Relaxed structures: Bi3Ba on amorphous Al2O3

The learned potential PET-MAD made the oxide and the electrode by melting and quenching. DFT then relaxed the atoms toward forces of 0.1 eV/Å.

A periodic stack of oxide and electrode (Al58Ba7Bi22O87), relaxed in r2SCAN:
174
Lattice="10.5 0 0 0 10.5 0 0 0 27.4724" pbc="T T T"
Al 1.405 0.393 0.015
O 9.273 2.392 0.216
O 1.228 6.696 0.36
O 6.847 6.664 0.404
O 4.815 10.174 0.386
O 9.462 5.785 0.533
O 9.252 8.311 0.468
Al 1.969 2.997 0.569
Al 8.834 10.108 0.587
Al 5.08 1.291 0.833
O 3.745 2.501 0.777
Al 5.543 5.743 1.141
O 2.215 9.472 1.133
O 0.54 3.942 1.153
Al 7.855 7.712 1.359
O 1.3 1.467 1.516
O 3.932 6.37 1.482
O 7.368 9.339 1.612
Al 0.365 5.619 1.726
Al 9.616 2.31 1.973
O 8.981 0.616 2.068
O 6.23 1.352 2.164
O 8.24 3.408 2.535
O 6.213 4.984 2.535
Al 7.349 0.041 2.889
O 1.556 6.191 2.938
Al 2.387 9.478 2.871
O 7.811 6.984 2.965
Al 8.088 5.128 3.126
Al 3.248 6.49 3.087
Al 1.369 1.263 3.311
Al 6.874 2.548 3.292
O 9.83 5.484 3.312
O 3.067 0.493 3.513
O 0.084 2.488 3.474
O 0.783 10.011 3.568
O 3.154 8.138 3.76
O 3.756 5.123 4.052
Al 5.577 4.917 4.21
O 6.505 9.404 4.164
O 7.649 1.256 4.268
O 5.553 3.122 4.284
Al 0.547 6.131 4.423
Al 7.035 7.71 4.365
O 7.465 4.766 4.774
O 5.657 6.66 4.755
O 1.765 1.917 5.143
Al 0.424 3.052 5.102
O 0.851 7.681 5.247
Al 0.477 9.454 5.225
Al 3.01 0.72 5.321
O 1.204 4.687 5.361
Al 2.835 8.173 5.601
Al 3.009 4.864 5.678
Al 5.736 9.998 5.708
O 4.69 0.951 5.813
O 8.016 7.751 5.827
Al 8.225 1.271 5.95
O 2.135 9.779 5.905
Al 5.316 2.634 5.986
O 9.431 2.751 6.006
O 9.6 10.215 6.028
Al 8.098 3.993 6.239
O 4.604 8.704 6.156
O 3.264 6.555 6.256
O 4.167 3.843 6.408
Al 5.014 6.983 6.419
O 7 2.621 6.564
O 7.173 10.401 6.668
Al 8.429 9.163 6.883
O 8.715 5.209 7.293
Al 7.833 6.708 7.395
O 6.148 6.395 7.499
O 8.44 8.127 8.277
Ba 10.305 4.125 9.14
Bi 3.12 2.066 9.353
Bi 2.031 6.769 10.088
Bi 5.134 6.385 10.453
Bi 8.823 1.388 10.726
Ba 7.872 8.59 10.841
Bi 5.361 1.412 11.248
Bi 7.153 4.031 11.216
Bi 0.938 9.273 11.526
Bi 1.326 1.93 11.71
Bi 0.457 5.424 12.254
Ba 3.87 4.303 12.86
Bi 4.628 8.062 12.882
Bi 10.451 8.081 14.197
Bi 8.005 4.111 14.341
Bi 9.44 0.941 14.411
Bi 7.194 7.381 14.52
Ba 3.136 0.324 14.599
Bi 2.666 6.923 15.179
Bi 6.87 0.04 15.732
Bi 5.572 3.007 15.768
Bi 10.425 5.072 16.363
Bi 0.778 2.001 16.812
Bi 6.252 6.281 17.185
Bi 2.431 8.864 17.533
Ba 3.147 4.731 17.836
Ba 9.308 8.573 17.952
Ba 8.002 2.76 18.207
Bi 5.345 8.84 18.59
O 5.207 4.841 19.989
O 2.455 5.734 20.206
O 10.138 7.27 20.235
O 8.323 4.498 20.281
Al 6.792 5.322 20.547
O 6.947 1.863 20.581
O 7.263 7 20.807
O 8.335 9.483 20.778
Al 1.115 6.62 20.868
Al 3.924 5.33 21.045
Al 8.818 7.86 21.218
Al 7.267 0.249 21.275
Al 5.871 8.078 21.449
Al 9.408 4.38 21.581
O 0.449 5.067 21.944
O 4.49 6.841 21.893
O 5.712 9.895 21.863
Al 6.877 2.79 22.093
O 1.713 7.61 22.232
O 6.492 4.662 22.32
O 3.309 4.278 22.434
O 8.729 3.257 22.674
O 7.646 1.012 22.824
O 9.397 7.507 22.892
O 5.33 2.204 23.032
Al 5.015 0.364 23.133
O 6.694 7.684 23.121
Al 1.685 4.696 23.193
Al 3.225 7.112 23.204
O 3.283 0.807 23.48
Al 3.506 2.735 23.51
Al 6.139 6.008 23.476
Al 8.676 1.943 23.831
Al 0.521 7.538 23.758
O 1.742 3.092 23.912
O 1.843 6.199 24.127
O 3.665 8.655 24.084
O 0.868 9.321 24.245
Al 8.196 7.642 24.268
O 4.605 6.276 24.351
Al 2.521 9.98 24.444
O 10.111 1.312 24.608
O 5.67 0.317 24.793
O 8.419 9.402 24.803
O 7.375 6.04 24.852
Al 5.76 2.079 25.022
O 7.495 2.412 25.037
O 4.269 3.045 25.12
Al 10.027 10.082 25.177
Al 0.686 2.65 25.256
O 9.956 7.324 25.314
Al 4.719 7.754 25.28
O 10.325 4.06 25.666
Al 6.908 9.894 25.679
O 6.211 8.344 25.828
O 2.551 10.17 26.194
Al 6.969 5.525 26.473
O 1.563 2.007 26.605
O 3.622 7.623 26.675
Al 4.296 3.545 26.835
O 7.699 0.415 26.887
O 5.829 2.254 26.924
Al 7.688 2.299 26.854
O 10.342 10.287 26.919
O 7.809 4.122 26.956
O 5.312 4.988 27.021
Al 10.197 7.132 27.033
Al 9.595 4.126 27.234
O 2.767 4.478 27.155
Al 2.857 6.206 27.45
Al 3.482 9.255 27.395

A periodic stack of oxide and electrode (Al58Ba7Bi22O87), relaxed in r2SCAN:
174
Lattice="10.5 0 0 0 10.5 0 0 0 27.0195" pbc="T T T"
O 9.785 0.7 0.113
O 7.231 2.481 0.284
O 2.475 1.952 0.429
O 6.848 7.518 0.525
O 2.259 9.938 0.464
Al 0.366 9.913 0.795
Al 8.224 1.119 0.897
Al 2.174 7.812 0.852
O 0.185 3.128 1.147
O 5.177 3.553 1.123
Al 6.947 4.241 1.087
O 4.032 7.856 1.134
Al 1.38 4.662 1.399
O 0.605 8.341 1.68
Al 2.395 0.867 1.772
O 2.073 6.345 1.89
O 10.357 5.311 2.16
O 6.446 5.641 2.262
Al 7.238 7.215 2.276
O 0.826 0.457 2.396
Al 9.635 3.729 2.392
Al 4.139 3.294 2.526
O 7.914 3.804 2.504
O 2.618 4.104 2.545
O 8.514 0.827 2.56
Al 0.135 6.961 2.737
Al 4.431 8.011 2.849
O 3.675 1.523 2.894
O 8.835 7.306 3.134
O 6.16 8.397 3.114
Al 9.976 1.008 3.437
Al 2.552 5.625 3.611
O 10.011 2.781 3.844
Al 6.757 4.591 3.787
O 3.668 9.37 3.756
O 4.064 6.62 3.9
O 5.04 3.867 3.96
Al 4.24 0.529 4.231
O 1.185 6.68 4.189
O 5.992 0.438 4.594
Al 6.444 9.205 4.718
O 6.858 6.178 4.798
O 10.031 0.23 5.029
O 7.437 3.408 4.995
O 2.517 4.43 5.005
Al 8.593 6.915 4.974
O 9.366 5.332 5.074
Al 9.196 3.655 5.215
Al 5.213 6.565 5.336
O 7.937 8.718 5.404
Al 6.687 1.907 5.566
Al 3.459 8.976 5.604
Al 4.115 3.876 5.7
O 5.159 8.339 5.695
O 3.459 0.267 5.837
Al 1.043 6.859 5.964
O 10.007 7.702 5.981
Al 9.477 9.349 6.105
O 5.082 2.373 6.15
O 10.408 2.925 6.409
Al 1.456 3.926 6.395
O 2.397 7.918 6.382
Al 9.718 1.264 6.51
O 8.011 1.411 6.506
O 4.662 5.377 6.45
O 2.834 2.967 6.956
O 1.215 5.504 7.07
Al 3.829 1.506 7.15
O 9.969 10.348 7.515
Ba 3.268 6.192 8.597
Bi 4.734 0.674 9.665
Bi 7.133 8.738 9.703
Ba 10.144 0.653 10.05
Bi 8.949 6.142 10.806
Bi 2.675 9.103 10.844
Bi 0.863 4.049 10.99
Bi 4.426 3.599 11.094
Bi 7.779 3.349 11.481
Bi 5.213 7.585 11.719
Bi 9.029 8.86 12.33
Bi 2.783 1.305 12.525
Ba 6.158 0.314 13.797
Bi 1.496 3.77 14.107
Bi 9.007 2.624 14.197
Ba 2.379 7.646 14.303
Bi 4.703 4.539 14.45
Ba 8.191 6.232 14.599
Bi 10.199 9.871 15.402
Bi 4.026 9.8 16.709
Bi 4.457 2.827 16.912
Bi 1.3 5.25 16.893
Bi 7.481 2.245 16.96
Bi 4.489 6.256 17.114
Bi 7.274 9.507 17.06
Bi 10.177 7.714 17.502
Bi 7.619 5.805 17.933
Ba 0.799 1.788 17.991
Al 3.738 10.426 19.32
O 2.079 10.324 19.759
O 4.469 1.539 19.989
O 7.368 0.909 20.149
Ba 1.887 6.484 20.053
Al 8.309 9.839 20.184
O 9.816 0.418 20.285
O 1.963 2.579 20.262
O 9.785 3.193 20.353
O 8.452 8.122 20.425
O 4.962 9.673 20.517
Al 8.772 1.872 20.75
Al 5.775 0.734 20.845
Al 7.441 6.695 20.789
Al 3.559 2.73 20.884
Al 0.815 10.155 20.893
O 3.982 4.471 20.971
O 5.604 6.916 21.024
Al 0.745 3.224 21.282
O 0.379 8.477 21.303
O 7.106 4.879 21.493
Al 5.394 5.263 21.615
Al 4.664 8.303 21.584
O 2.967 8.036 21.782
O 1.501 4.653 22.024
O 8.235 9.893 22.214
Al 9.281 8.313 22.25
O 8.253 2.296 22.403
O 5.915 1.206 22.479
O 7.888 7.192 22.597
O 1.17 10.424 22.647
O 3.688 2.666 22.723
Al 8.074 4.055 22.741
Al 3.167 4.415 22.844
O 0.542 2.526 22.926
Al 1.566 8.6 22.854
O 5.347 8.644 23.209
Al 7.704 0.785 23.32
O 4.76 5.205 23.278
O 9.516 4.824 23.376
O 0.027 7.957 23.636
Al 0.577 4.128 23.771
Al 6.875 7.902 23.839
Al 0.463 1.034 23.868
Al 4.906 1.752 23.864
O 7.296 4.226 24.324
O 2.2 4.827 24.309
O 2.505 8.553 24.335
O 9.276 0.558 24.362
Al 4.073 9.184 24.371
O 3.837 0.445 24.569
O 6.511 0.777 24.719
Al 5.666 4.93 24.826
O 6.438 6.629 25.02
O 7.908 8.623 25.098
O 5.054 3.135 25.186
O 1.413 1.39 25.338
Al 8.855 4.673 25.263
O 10.306 3.603 25.402
Al 0.254 7.587 25.358
O 9.45 6.392 25.664
O 5.04 8.851 25.837
Al 8.928 10.034 25.816
Al 2.658 5.541 25.852
O 4.397 5.838 26.084
Al 6.022 10.317 26.12
Al 2.94 0.754 26.165
Al 7.827 6.945 26.154
O 1.728 7.019 26.296
O 10.303 8.992 26.3
Al 0.94 2.74 26.581
O 7.69 5.082 26.728
Al 5.511 2.455 26.781
O 1.925 4.329 26.814
Al 5.166 7.338 26.779
O 4.785 0.86 26.9
O 7.506 10.267 27.016

A periodic stack of oxide and electrode (Al58Ba7Bi22O87), relaxed in r2SCAN:
174
Lattice="10.5 0 0 0 10.5 0 0 0 27.5588" pbc="T T T"
O 8.774 8.576 0.23
O 1.02 0.784 0.428
O 6.488 0.196 0.476
O 6.169 7.579 0.547
O 8.69 2.006 0.64
Al 6.893 6.015 0.748
Al 7.079 9.034 0.815
Al 9.869 7.338 0.905
Al 10.216 1.524 1.336
Al 2.524 1.52 1.432
Al 3.842 6.125 1.39
O 5.409 5.144 1.462
Al 2.406 8.866 1.605
O 8.429 6.499 1.725
Al 7.52 1.049 1.881
O 0.89 7.815 1.851
O 3.535 2.886 2.085
O 6.433 2.327 2.343
O 3.649 7.73 2.321
Al 5.216 3.519 2.396
O 2.565 5.33 2.406
O 2.75 10.464 2.358
O 1.017 2.185 2.481
O 7.353 9.715 2.479
O 9.293 0.923 2.756
Al 1.464 6.545 3.084
Al 8.675 6.155 3.387
Al 2.818 3.725 3.518
O 10.415 5.821 3.461
Al 0.066 1.421 3.871
O 4.563 4.277 3.914
Al 2.786 0.343 4.108
O 8.301 4.591 4.106
Al 7.247 9.058 4.082
Al 4.011 7.857 4.176
O 8.462 7.659 4.3
O 5.87 7.971 4.347
O 2.142 7.444 4.432
O 3.131 2.031 4.505
O 1.074 0.129 4.599
O 1.631 4.423 4.742
Al 10.276 4.498 4.671
O 3.785 9.566 4.769
O 10.174 2.731 4.925
O 7.261 10.296 5.379
Al 4.808 4.891 5.534
O 4.264 6.605 5.555
O 5.854 2.554 5.774
Al 7.841 4.441 5.835
Al 4.154 2.234 5.999
Al 9.025 7.319 5.974
O 6.412 5.452 6.098
O 9.349 5.543 6.1
Al 5.906 7.266 6.064
O 0 8.224 6.117
Al 1.678 7.482 6.158
Al 0.659 9.911 6.238
Al 7.106 1.529 6.422
O 3.676 3.909 6.495
Al 1.989 4.438 6.518
O 8.296 2.901 6.631
Al 3.834 9.712 6.603
Al 10.042 2.368 6.749
O 10.171 0.66 6.802
O 7.559 7.873 6.785
O 2.188 9.071 6.812
O 3.787 0.864 6.924
O 5.259 8.74 6.985
Al 6.882 9.537 7.029
O 1.74 6.058 7.085
O 0.737 3.516 7.272
O 7.027 0.524 7.819
Ba 0.202 5.426 9.22
Bi 10.116 9.222 9.805
Bi 10.254 1.725 10.054
Bi 3.655 3.4 10.389
Bi 7.5 4.462 10.644
Bi 5.23 0.943 11.335
Bi 1.856 8.617 11.759
Bi 7.947 8.964 11.924
Bi 5.085 5.743 11.971
Bi 1.959 1.614 12.217
Bi 8.144 1.815 12.218
Bi 1.801 5.383 12.31
Bi 9.016 6.024 12.561
Bi 10.372 9.719 13.933
Ba 4.583 9.084 14.022
Ba 5.239 2.998 14.419
Ba 0.041 3.531 14.956
Bi 6.538 6.227 15.036
Bi 2.583 0.948 15.573
Bi 0.533 7.186 15.619
Bi 7.527 0.154 15.912
Bi 3.548 6.184 16.158
Bi 2.809 3.456 17.316
Bi 8.615 6.308 17.304
Bi 8.096 2.692 17.61
Ba 0.048 10.408 17.665
Bi 7.246 8.89 18.265
Ba 5.701 5.195 18.802
Ba 1.135 6.041 19.123
O 9.87 0.771 20.438
Al 8.491 2.108 20.393
Al 8.713 9.867 20.436
O 10.469 8.927 20.5
O 2.585 9.741 20.683
O 7.141 3.477 20.914
O 6.985 6.075 20.95
O 3.282 6.588 20.862
O 7.47 0.612 21.018
O 4.933 1.396 21.043
O 1.603 1.836 21.091
Al 0.961 10.413 21.095
O 9.529 3.422 21.221
O 9.803 6.087 21.232
Al 3.518 8.371 21.242
O 5.346 8.796 21.164
O 3.936 3.667 21.364
Al 8.31 4.915 21.413
Al 3.288 1.872 21.473
Al 5.636 2.973 21.578
Al 6.694 7.649 21.59
Al 9.839 7.795 21.646
Al 5.901 10.495 21.56
O 8.227 8.553 21.694
Al 0.593 3.054 21.915
Al 3.121 5.184 21.951
O 1.38 4.703 22.208
O 0.948 10.133 22.872
O 3.24 8.139 22.997
Al 10.462 5.719 23.076
O 0.341 7.491 23.094
O 3.231 1.404 23.19
O 8.569 5.354 23.205
O 5.662 -0.001 23.31
O 5.709 2.875 23.324
O 6.24 7.353 23.31
O 4.034 5.459 23.489
O 0.575 2.469 23.578
Al 4.498 7.175 23.84
Al 1.668 0.887 23.933
Al 1.626 8.586 23.867
Al 4.787 1.478 24.108
Al 7.393 6.261 24.23
Al 5.08 4.202 24.375
O 0.283 5.181 24.802
Al 5.843 9.584 24.866
O 6.218 5.288 25.006
O 2.265 9.917 24.951
O 4.088 2.977 25.139
Al 0.475 3.302 25.184
O 2.064 7.263 25.223
O 4.692 8.192 25.307
O 8.598 6.884 25.407
O 7.408 9.333 25.446
O 5.057 0.501 25.592
O 1.483 1.66 25.637
O 10.418 9.405 25.863
O 9.403 3.517 26.001
Al 8.873 8.647 25.962
Al 9.325 5.386 26.153
Al 2.863 2.634 26.286
Al 1.585 5.857 26.256
Al 3.247 8.002 26.326
O 1.818 4.054 26.355
Al 1.313 10.292 26.455
O 6.376 2.676 26.766
Al 7.976 3.171 27.05
Al 5.438 1.286 27.111
O 0.05 6.21 27.237
O 7.914 4.961 27.311
O 3.12 6.462 27.342
O 2.518 9.166 27.44
O 3.624 1.619 27.517

A periodic stack of oxide and electrode (Al58Ba7Bi22O87), relaxed in r2SCAN:
174
Lattice="10.5 0 0 0 10.5 0 0 0 27.5764" pbc="T T T"
O 8.224 0.282 0.219
O 8.04 2.881 0.463
Al 4.888 5.062 0.488
Al 7.625 6.982 0.635
O 5.321 3.296 0.718
O 5.869 6.454 0.766
O 3.163 5.196 0.942
O 4.579 0.625 1.062
O 3.732 8.451 1.059
Al 2.067 7.554 1.22
O 0.612 6.343 1.294
Al 2.875 10.101 1.274
Al 0.733 2.056 1.399
O 6.968 8.489 1.605
Al 6.883 3.118 1.714
Al 8.493 0.621 1.897
O 1.537 3.469 1.934
Al 5.27 7.974 1.941
O 1.382 9.106 1.866
O 2.163 1.098 1.962
O 8.39 6.643 2.303
O 9.863 1.668 2.429
O 6.957 1.411 2.481
Al 2.132 5.059 2.519
O 9.185 9.686 2.603
Al 5.35 0.669 2.668
Al 10.064 6.266 2.749
O 6.7 4.404 2.833
O 2.589 6.787 2.796
Al 8.163 8.331 2.963
Al 2.729 2.444 3.128
O 5.182 9.494 3.134
O 3.315 4.123 3.541
O 5.169 6.953 3.49
Al 0.486 9.144 3.499
O 4.327 1.676 3.696
O 0.595 5.229 3.713
Al 6.445 5.725 3.936
O 9.906 7.687 3.89
Al 10.332 1.515 4.122
Al 3.307 7.391 4.316
O 1.487 2.074 4.356
O 2.032 8.743 4.437
O 7.389 8.297 4.587
O 10.439 10.371 4.723
Al 5.749 9.07 4.79
O 8.98 2.228 5.006
O 7.911 5.758 5.137
Al 3.9 4.553 5.164
O 6.086 0.254 5.353
O 5.591 4.995 5.378
Al 1.044 5.389 5.437
O 2.785 5.949 5.391
Al 4.72 1.64 5.507
Al 8.918 7.315 5.466
O 4.215 8.506 5.551
Al 7.53 1.285 5.823
Al 2.675 9.504 5.922
O 6.339 2.594 5.954
O 3.601 3.06 6.032
Al 7.158 4.241 6.017
O 3.209 0.678 6.087
Al 1.994 2.187 6.102
O 0.876 3.819 6.203
O 10.487 6.511 6.263
Al 9.858 2.913 6.493
Al 10.122 10.301 6.535
O 9.296 8.616 6.666
O 0.468 1.481 6.84
O 1.238 9.259 6.994
O 8.576 0.666 7.051
O 8.455 3.75 7.132
Al 0.221 7.835 7.46
Ba 8.419 2.09 9.44
Bi 1.667 3.231 9.957
Bi 3.217 7.207 10.206
Bi 0.154 7.7 10.25
Bi 6.742 4.911 11.236
Bi 0.706 0.552 11.409
Bi 10.189 4.843 11.537
Bi 3.908 10.033 11.523
Bi 7.445 10.076 11.63
Bi 3.187 4.768 12.071
Bi 5.825 2.111 12.235
Ba 5.593 7.544 13.496
Ba 1.332 7.985 13.565
Bi 7.095 4.241 14.206
Bi 1.322 1.358 14.274
Ba 8.299 0.777 14.968
Bi 4.219 0.202 15.062
Bi 10.347 4.288 15.282
Bi 8.818 7.271 15.428
Bi 3.983 4.366 16.067
Bi 3.377 7.97 16.63
Bi 6.413 8.606 16.849
Bi 5.348 1.996 17.382
Bi 10.321 8.872 17.422
Bi 9.476 3.028 17.793
Ba 1.961 1.176 17.892
Bi 1.537 4.859 17.975
Ba 7.094 5.497 18.414
Ba 7.761 0.141 19.477
O 9.368 6.264 19.899
Al 9.914 7.91 20.12
O 2.708 0.652 20.594
O 10.36 0.732 20.596
O 1.017 8.477 20.978
Al 9.251 5.075 21.122
O 8.652 8.662 21.137
Al 1.224 10.276 21.075
O 7.471 4.722 21.186
O 7.834 2.057 21.328
O 10.224 3.572 21.41
Al 3.583 1.877 21.468
Al 9.546 1.937 21.53
O 5.003 3.023 21.456
O 6.185 7.384 21.833
O 2.634 3.33 21.926
O 0.889 5.944 21.879
Al 6.706 3.254 21.979
Al 1.189 4.232 22.147
Al 1.95 7.352 22.131
O 3.52 5.964 22.273
O 3.447 8.469 22.335
Al 7.459 8.621 22.402
Al 4.134 4.304 22.454
Al 7.244 6.042 22.598
O 9.011 5.775 22.771
Al 4.669 7.22 22.753
O 6.995 10.168 22.927
O 1.488 10.45 22.858
O 4.04 1.002 23.053
O 5.936 4.916 23.092
O 9.503 1.274 23.232
Al 3.168 9.969 23.197
Al 7.764 0.98 23.718
O 6.596 2.334 23.654
Al 0.009 6.118 23.701
O 0.777 4.453 23.841
O 7.562 7.55 23.834
O 1.192 7.532 23.869
Al 0.41 0.638 24.058
Al 4.934 2.043 24.227
O 4.216 3.658 24.166
O 5.009 6.919 24.5
O 3.191 9.319 24.84
Al 5.218 5.106 24.864
O 1.124 2.009 24.951
Al 0.365 3.598 25.284
Al 6.598 7.483 25.322
O 9.845 6.039 25.358
Al 1.571 8.522 25.356
O 0.662 10.077 25.443
O 8.07 0.668 25.464
O 6.837 5.536 25.617
O 9.145 3.367 25.697
O 4.803 1.253 25.845
Al 8.478 5.033 26.016
O 5.831 9.236 25.979
Al 4.255 10 26.085
Al 1.527 1.058 26.434
O 4.272 4.863 26.383
O 1.061 4.602 26.604
O 7.791 8.009 26.65
Al 7.49 9.783 26.558
Al 8.762 1.844 26.832
O 1.427 7.524 26.839
O 2.772 2.505 27.077
Al 2.691 4.277 27.071
Al 0.147 6.173 27.061
O 2.74 10.383 27.06
O 0.117 1.633 27.377
Al 4.414 1.968 27.489
O 8.87 5.78 27.562

A periodic stack of oxide and electrode (Al58Ba7Bi22O87), relaxed in r2SCAN:
174
Lattice="10.5 0 0 0 10.5 0 0 0 26.321" pbc="T T T"
O 7.768 8.67 0.001
Al 10.105 3.478 0.275
O 1.959 6.248 0.571
O 6.937 6.208 0.574
Al 0.29 6.498 0.661
O 9.222 2.015 0.895
O 1.419 3.396 0.909
O 4.615 1.81 1.129
O 6.698 3.601 1.064
O 4.16 4.666 1.109
Al 7.44 1.967 1.226
O 9.945 5.05 1.248
O 2.496 9.596 1.223
Al 5.041 0.004 1.373
Al 10.065 0.529 1.427
O 6.784 0.298 1.463
O 5.624 8.56 1.518
Al 7.464 9.176 1.694
O 0.203 7.867 1.842
Al 5.116 3.36 1.875
Al 2.913 5.658 1.885
O 1.029 1.162 2.063
Al 1.846 8.382 2.286
Al 7.076 6.119 2.372
O 8.986 9.988 2.494
Al 1.549 2.972 2.645
O 3.156 7.283 2.628
O 7.904 7.692 2.658
Al 2.475 0.372 2.76
Al 9.667 4.775 2.999
Al 4.809 7.758 3.034
O 4.236 10.416 2.955
O 7.741 2.121 3.061
O 7.946 4.814 3.136
O 2.256 4.703 3.223
O 5.549 6.181 3.175
Al 9.547 7.928 3.232
O 0.001 3.311 3.42
O 2.702 1.98 3.564
O 5.505 3.513 3.567
O 1.591 9.537 3.624
O 10.038 6.267 3.764
Al 8.202 0.644 3.9
Al 7.333 3.517 4.283
O 6.75 0.057 4.547
O 4.949 8.572 4.58
Al 5.052 10.353 4.583
O 9.834 0.693 4.658
Al 5.003 4.79 4.76
O 9.978 8.39 4.907
Al 10.201 2.418 4.984
Al 2.452 5.155 5.031
Al 0.469 9.85 5.03
O 3.891 6.196 5.173
Al 2.88 2.217 5.33
O 8.676 3.079 5.366
O 3.582 3.815 5.443
Al 10.134 6.641 5.514
O 6.546 4.628 5.561
O 3.862 0.703 5.668
O 1.216 2.614 5.817
O 1.119 5.81 5.9
Al 4.668 7.562 6.034
O 1.387 10.126 6.394
O 8.888 6.052 6.514
Al 7.201 5.695 6.888
O 5.987 6.937 6.92
Al 2.985 10.18 6.978
O 3.747 8.617 7.056
Ba 0.154 4.279 7.901
Bi 10.25 0.932 9.214
Bi 3.53 0.898 9.429
Bi 7.334 4.196 9.452
Ba 4.135 7.71 9.454
Bi 7.79 8.078 9.505
Bi 7.149 0.799 9.635
Bi 4.144 3.986 9.565
Bi 0.42 8.413 9.73
Bi 1.239 5.214 11.077
Bi 1.273 2.019 11.538
Bi 6.747 6.325 11.645
Bi 1.863 9.059 12.314
Ba 5.064 1.972 12.409
Ba 8.896 10.263 12.632
Bi 9.231 3.996 12.929
Bi 2.848 6.175 13.408
Bi 5.244 9.305 14.192
Bi 0.433 7.573 14.817
Bi 7.253 3.067 15.196
Bi 3.679 3.532 15.233
Ba 7.541 6.51 15.295
Bi 0.408 3.357 15.404
Bi 0.126 0.239 15.68
Bi 3.511 0.481 15.985
Bi 7.31 0.146 16.064
Bi 10.339 5.477 17.522
Ba 5.376 2.983 18.272
Ba 1.434 8.854 18.255
O 3.052 3.594 19.322
Al 8.634 4.407 19.537
O 6.895 4.822 19.655
O 3.78 8.709 19.689
O 6.915 10.066 19.848
O 8.437 2.533 19.907
Al 2.535 5.207 19.897
O 9.586 8.178 19.94
O 6.426 7.639 19.959
Al 2.001 2.458 20.09
O 0.475 3.311 20.142
Al 7.933 8.585 20.24
Al 5.374 9.133 20.217
O 0.968 0.896 20.283
O 1.685 6.845 20.261
O 4.112 5.955 20.405
Al 5.899 6.012 20.426
Al 7.374 1.182 20.518
Al 9.949 1.889 20.741
Al 10.466 6.97 20.837
O 9.614 5.389 20.877
O 5.835 1.811 20.981
Al 3.101 7.779 21.055
O 8.865 0.509 21.344
O 2.997 1.684 21.468
O 2.032 4.652 21.638
Al 1.868 0.332 21.71
Al 0.272 4.269 21.747
O 2.024 9.087 21.757
O 5.014 9.326 21.915
O 7.862 8.496 22.04
Al 4.587 2.089 22.146
O 6.269 5.972 22.219
O 10.159 2.701 22.319
O 4.663 3.856 22.557
Al 3.38 5.164 22.62
O 0.216 7.331 22.625
O 3.463 6.989 22.669
Al 8.582 9.984 22.743
Al 6.941 7.392 23.086
O 0.984 0.232 23.235
O 7.527 3.211 23.248
Al 6.271 4.44 23.156
Al 0.98 8.871 23.241
O 7.108 0.158 23.386
O 10.272 4.844 23.438
Al 5.509 9.933 23.438
O 4.766 1.117 23.674
Al 9.465 3.28 23.878
Al 9.754 6.429 23.872
O 9.674 9.224 23.896
O 8.046 6.54 24.088
Al 7.42 1.682 24.175
O 9.126 1.429 24.281
O 5.973 8.364 24.275
O 3.018 5.336 24.38
Al 3.29 7.125 24.46
O 2.26 8.608 24.644
Al 0.255 0.894 24.759
O 5.893 4.691 24.878
O 0.468 2.795 25.048
O 3.726 3.07 25.342
O 1.986 0.916 25.511
Al 4.811 1.631 25.526
O 8.763 4.012 25.488
O 10.181 7.188 25.491
Al 4.241 4.889 25.618
Al 9.338 8.781 25.569
O 6.584 1.788 25.662
O 4.51 6.853 25.726
Al 2.096 2.656 25.787
Al 2.742 9.885 25.852
O 4.479 10.319 25.92
Al 7.228 4.671 26.052
Al 6.117 7.673 26.063
O 10.24 10.196 26.182
